Relaxed structures from a DFT study of CH3CH2O adsorbed on Rh(111) precovered with 6.0 Cl per nm²

They can include metastable forms and reference structures, such as a clean host or a free molecule. Learned potentials proposed many of the starting structures, and made any amorphous part.

A slab (C2Cl6H5ORh64), relaxed in rev-vdW-DF2 with the first 32 atoms held:
78
Lattice="10.7803 0 0 -5.3901 9.336 0 0 0 25" pbc="T T F"
Rh 0 1.556 6
Rh 2.695 1.556 6
Rh 5.39 1.556 6
Rh 8.085 1.556 6
Rh -1.347 3.89 6
Rh 1.347 3.89 6
Rh 4.043 3.89 6
Rh 6.738 3.89 6
Rh -2.695 6.224 6
Rh 0 6.224 6
Rh 2.695 6.224 6
Rh 5.39 6.224 6
Rh -4.043 8.558 6
Rh -1.348 8.558 6
Rh 1.348 8.558 6
Rh 4.043 8.558 6
Rh 1.347 0.778 8.2
Rh 4.043 0.778 8.2
Rh 6.738 0.778 8.2
Rh 9.433 0.778 8.2
Rh 0 3.112 8.2
Rh 2.695 3.112 8.2
Rh 5.39 3.112 8.2
Rh 8.085 3.112 8.2
Rh -1.347 5.446 8.2
Rh 1.347 5.446 8.2
Rh 4.043 5.446 8.2
Rh 6.738 5.446 8.2
Rh -2.695 7.78 8.2
Rh 0 7.78 8.2
Rh 2.695 7.78 8.2
Rh 5.39 7.78 8.2
Rh -0.007 0.018 10.379
Rh 5.387 -0.001 10.361
Rh 1.361 2.335 10.362
Rh 4.051 2.331 10.387
Rh 6.728 2.335 10.36
Rh 9.415 2.337 10.371
Rh 8.093 4.649 10.41
Rh 0.002 4.675 10.353
Rh 2.684 4.656 10.418
Rh 5.384 4.686 10.376
Rh -4.037 6.993 10.374
Rh -1.347 7.015 10.38
Rh 1.331 6.998 10.412
Rh 4.024 6.99 10.373
Rh -2.715 9.33 10.369
Rh 2.703 9.32 10.369
Rh -0.009 1.555 12.535
Rh 5.391 1.558 12.507
Rh 8.09 1.552 12.538
Rh -1.375 3.861 12.543
Rh 1.373 3.876 12.547
Rh -2.693 6.219 12.546
Rh 5.388 6.218 12.527
Rh 1.354 8.535 12.539
Rh -4.053 8.573 12.524
Rh 4.033 8.566 12.53
Rh 2.692 1.546 12.556
Rh 4.037 3.9 12.57
Rh 6.729 3.911 12.574
Rh 2.658 6.21 12.575
Rh -0.022 6.266 12.574
Rh -1.384 8.574 12.556
O 0.062 3.071 13.992
Cl 6.887 0.681 14.424
Cl 5.375 7.84 14.416
Cl -1.45 6.044 14.549
Cl 3.341 0.463 14.559
Cl 5.391 3.913 14.551
Cl 2.288 6.056 14.835
C 0.201 3.028 15.432
H 1.14 2.489 15.645
H 9.689 1.315 15.71
H 8.857 2.897 15.808
H 0.313 4.074 15.761
C -0.999 2.355 16.056
H -0.884 2.346 17.151

A slab (C2Cl6H5ORh64), relaxed in rev-vdW-DF2 with the first 32 atoms held:
78
Lattice="10.7803 0 0 -5.3901 9.336 0 0 0 25" pbc="T T F"
Rh 0 1.556 6
Rh 2.695 1.556 6
Rh 5.39 1.556 6
Rh 8.085 1.556 6
Rh -1.347 3.89 6
Rh 1.347 3.89 6
Rh 4.043 3.89 6
Rh 6.738 3.89 6
Rh -2.695 6.224 6
Rh 0 6.224 6
Rh 2.695 6.224 6
Rh 5.39 6.224 6
Rh -4.043 8.558 6
Rh -1.348 8.558 6
Rh 1.348 8.558 6
Rh 4.043 8.558 6
Rh 1.347 0.778 8.2
Rh 4.043 0.778 8.2
Rh 6.738 0.778 8.2
Rh 9.433 0.778 8.2
Rh 0 3.112 8.2
Rh 2.695 3.112 8.2
Rh 5.39 3.112 8.2
Rh 8.085 3.112 8.2
Rh -1.347 5.446 8.2
Rh 1.347 5.446 8.2
Rh 4.043 5.446 8.2
Rh 6.738 5.446 8.2
Rh -2.695 7.78 8.2
Rh 0 7.78 8.2
Rh 2.695 7.78 8.2
Rh 5.39 7.78 8.2
Rh 0.014 -0.001 10.369
Rh 2.696 0.015 10.372
Rh 8.084 0.015 10.381
Rh 1.338 2.346 10.409
Rh 6.736 2.33 10.36
Rh 9.43 2.332 10.359
Rh 4.049 2.354 10.411
Rh -2.704 4.687 10.368
Rh -0.005 4.657 10.374
Rh 2.691 4.666 10.364
Rh 5.38 4.651 10.393
Rh -1.336 6.997 10.367
Rh 1.367 7.003 10.405
Rh 4.03 7.017 10.364
Rh 6.714 6.995 10.378
Rh -0.014 9.328 10.374
Rh 2.691 1.559 12.547
Rh 8.085 1.559 12.507
Rh -1.351 3.904 12.523
Rh 6.737 3.904 12.539
Rh -2.709 6.217 12.526
Rh 0.011 6.214 12.543
Rh 5.392 6.237 12.531
Rh 2.707 6.274 12.537
Rh -1.335 8.545 12.519
Rh -4.044 8.557 12.524
Rh 0.014 1.533 12.563
Rh 5.389 1.528 12.558
Rh 4.068 3.844 12.63
Rh 1.292 3.886 12.568
Rh 1.34 8.548 12.566
Rh 4.054 8.576 12.557
O 4.069 5.618 14.009
Cl 8.068 3.304 14.431
Cl -2.682 7.737 14.424
Cl 6.126 0.339 14.555
Cl 10.104 0.363 14.562
Cl 3.145 2.502 14.639
Cl 0.651 5.17 14.564
C 4.066 5.814 15.441
H 3.96 6.899 15.617
H 6.218 5.773 15.655
H 3.167 5.302 15.819
H 5.423 4.184 15.86
C 5.331 5.261 16.056
H 5.305 5.417 17.145

A slab (C2Cl6H5ORh64), relaxed in rev-vdW-DF2 with the first 32 atoms held:
78
Lattice="10.7803 0 0 -5.3901 9.336 0 0 0 25" pbc="T T F"
Rh 0 1.556 6
Rh 2.695 1.556 6
Rh 5.39 1.556 6
Rh 8.085 1.556 6
Rh -1.347 3.89 6
Rh 1.347 3.89 6
Rh 4.043 3.89 6
Rh 6.738 3.89 6
Rh -2.695 6.224 6
Rh 0 6.224 6
Rh 2.695 6.224 6
Rh 5.39 6.224 6
Rh -4.043 8.558 6
Rh -1.348 8.558 6
Rh 1.348 8.558 6
Rh 4.043 8.558 6
Rh 1.347 0.778 8.2
Rh 4.043 0.778 8.2
Rh 6.738 0.778 8.2
Rh 9.433 0.778 8.2
Rh 0 3.112 8.2
Rh 2.695 3.112 8.2
Rh 5.39 3.112 8.2
Rh 8.085 3.112 8.2
Rh -1.347 5.446 8.2
Rh 1.347 5.446 8.2
Rh 4.043 5.446 8.2
Rh 6.738 5.446 8.2
Rh -2.695 7.78 8.2
Rh 0 7.78 8.2
Rh 2.695 7.78 8.2
Rh 5.39 7.78 8.2
Rh 2.69 0.001 10.359
Rh 5.376 0 10.379
Rh 8.093 0.001 10.377
Rh 4.039 2.317 10.419
Rh 6.731 2.339 10.372
Rh 9.434 2.316 10.406
Rh 1.347 2.355 10.364
Rh -0.013 4.66 10.368
Rh 2.711 4.657 10.373
Rh 5.401 4.665 10.416
Rh 8.077 4.675 10.382
Rh -4.046 7.011 10.381
Rh -1.338 6.994 10.366
Rh 1.349 7.009 10.368
Rh 4.03 6.987 10.375
Rh 5.391 9.333 10.354
Rh 8.123 1.527 12.541
Rh 1.337 3.888 12.527
Rh -2.683 6.236 12.542
Rh -0.003 6.227 12.515
Rh 2.701 6.224 12.526
Rh -1.345 8.543 12.548
Rh 1.345 8.539 12.525
Rh -4.048 8.563 12.502
Rh 5.35 1.539 12.56
Rh 0.008 1.568 12.555
Rh 2.683 1.576 12.571
Rh -1.348 3.884 12.554
Rh 4.071 3.861 12.577
Rh 6.752 3.925 12.575
Rh 5.371 6.215 12.567
Rh 4.033 8.546 12.553
O 1.31 1.075 14.082
Cl 6.674 0.636 14.423
Cl 1.301 5.459 14.406
Cl -2.119 7.471 14.528
Cl 4.87 7.514 14.529
Cl 8.17 3.765 14.55
Cl 4.268 3.65 14.85
C 1.203 1.606 15.429
H 1.38 2.693 15.38
H 0.163 1.428 15.752
H 3.219 1.052 15.962
C 2.196 0.926 16.344
H -3.416 9.192 16.446
H 2.142 1.395 17.338

A slab (C2Cl6H5ORh64), relaxed in rev-vdW-DF2 with the first 32 atoms held:
78
Lattice="10.7803 0 0 -5.3901 9.336 0 0 0 25" pbc="T T F"
Rh 0 1.556 6
Rh 2.695 1.556 6
Rh 5.39 1.556 6
Rh 8.085 1.556 6
Rh -1.347 3.89 6
Rh 1.347 3.89 6
Rh 4.043 3.89 6
Rh 6.738 3.89 6
Rh -2.695 6.224 6
Rh 0 6.224 6
Rh 2.695 6.224 6
Rh 5.39 6.224 6
Rh -4.043 8.558 6
Rh -1.348 8.558 6
Rh 1.348 8.558 6
Rh 4.043 8.558 6
Rh 1.347 0.778 8.2
Rh 4.043 0.778 8.2
Rh 6.738 0.778 8.2
Rh 9.433 0.778 8.2
Rh 0 3.112 8.2
Rh 2.695 3.112 8.2
Rh 5.39 3.112 8.2
Rh 8.085 3.112 8.2
Rh -1.347 5.446 8.2
Rh 1.347 5.446 8.2
Rh 4.043 5.446 8.2
Rh 6.738 5.446 8.2
Rh -2.695 7.78 8.2
Rh 0 7.78 8.2
Rh 2.695 7.78 8.2
Rh 5.39 7.78 8.2
Rh 9.425 2.336 10.345
Rh -0.004 4.67 10.344
Rh 8.09 0.011 10.378
Rh 10.764 0.009 10.416
Rh 1.36 2.32 10.357
Rh 4.04 2.348 10.367
Rh 6.716 2.336 10.37
Rh -2.682 4.66 10.396
Rh 2.678 4.67 10.388
Rh 5.397 4.678 10.41
Rh -1.346 7.019 10.371
Rh 1.349 6.993 10.403
Rh 4.041 7.002 10.38
Rh 6.74 6.992 10.378
Rh -2.71 9.326 10.376
Rh 0.01 9.332 10.373
Rh 0.003 1.548 12.544
Rh 2.681 1.548 12.53
Rh 5.379 1.577 12.521
Rh -1.336 3.885 12.501
Rh 1.343 3.875 12.521
Rh -1.343 8.555 12.527
Rh 1.355 8.559 12.543
Rh 8.051 1.573 12.552
Rh 4.024 3.9 12.56
Rh 6.729 3.888 12.568
Rh -2.674 6.229 12.554
Rh 2.67 6.18 12.565
Rh 5.436 6.224 12.558
Rh -0.009 6.253 12.561
Rh -4.06 8.559 12.558
Rh 4.011 8.605 12.565
O 0.035 3.08 13.996
Cl 4 0.808 14.421
Cl 7.418 2.798 14.562
Cl 3.318 4.906 14.582
Cl -1.301 6.195 14.559
Cl 6.026 7.472 14.559
Cl 2.584 8.461 14.557
C 0.092 3.074 15.446
H 1.193 1.216 15.602
H -0.586 1.031 15.657
H 0.935 3.724 15.732
H -0.847 3.533 15.795
C 0.258 1.665 15.968
H 0.29 1.685 17.068

A slab (C2Cl6H5ORh64), relaxed in rev-vdW-DF2 with the first 32 atoms held:
78
Lattice="10.7803 0 0 -5.3901 9.336 0 0 0 25" pbc="T T F"
Rh 0 1.556 6
Rh 2.695 1.556 6
Rh 5.39 1.556 6
Rh 8.085 1.556 6
Rh -1.347 3.89 6
Rh 1.347 3.89 6
Rh 4.043 3.89 6
Rh 6.738 3.89 6
Rh -2.695 6.224 6
Rh 0 6.224 6
Rh 2.695 6.224 6
Rh 5.39 6.224 6
Rh -4.043 8.558 6
Rh -1.348 8.558 6
Rh 1.348 8.558 6
Rh 4.043 8.558 6
Rh 1.347 0.778 8.2
Rh 4.043 0.778 8.2
Rh 6.738 0.778 8.2
Rh 9.433 0.778 8.2
Rh 0 3.112 8.2
Rh 2.695 3.112 8.2
Rh 5.39 3.112 8.2
Rh 8.085 3.112 8.2
Rh -1.347 5.446 8.2
Rh 1.347 5.446 8.2
Rh 4.043 5.446 8.2
Rh 6.738 5.446 8.2
Rh -2.695 7.78 8.2
Rh 0 7.78 8.2
Rh 2.695 7.78 8.2
Rh 5.39 7.78 8.2
Rh -0.002 0.009 10.358
Rh 5.373 0.003 10.376
Rh 8.094 0 10.367
Rh 4.046 2.32 10.4
Rh 6.737 2.341 10.366
Rh 9.425 2.339 10.426
Rh 1.343 2.352 10.375
Rh -0.011 4.66 10.372
Rh 2.703 4.66 10.37
Rh 5.396 4.682 10.373
Rh 8.09 4.656 10.434
Rh -4.037 6.999 10.36
Rh -1.339 6.99 10.37
Rh 1.342 7.01 10.366
Rh 4.028 6.998 10.365
Rh -2.71 9.332 10.385
Rh 5.353 1.531 12.533
Rh 8.1 1.549 12.546
Rh 1.361 3.886 12.527
Rh 4.058 3.893 12.547
Rh -0.001 6.234 12.52
Rh 2.7 6.237 12.523
Rh 5.376 6.224 12.522
Rh 1.347 8.543 12.521
Rh -4.054 8.567 12.506
Rh 4.022 8.566 12.529
Rh 0.005 1.58 12.567
Rh 2.692 1.571 12.573
Rh -1.397 3.872 12.634
Rh 6.723 3.921 12.579
Rh -2.672 6.229 12.561
Rh -1.355 8.548 12.557
Cl 6.753 0.674 14.413
Cl 1.433 5.53 14.405
Cl 5.233 7.756 14.418
Cl 1.387 1.626 14.557
Cl 5.338 3.92 14.558
O -1.228 4.062 14.551
Cl -2.005 7.433 14.551
H 9.254 2.167 15.354
C -1.789 3.227 15.546
H 7.887 3.301 15.529
H -0.148 3.575 16.919
C -1.242 3.677 16.894
H -1.502 4.728 17.081
H -1.673 3.058 17.695
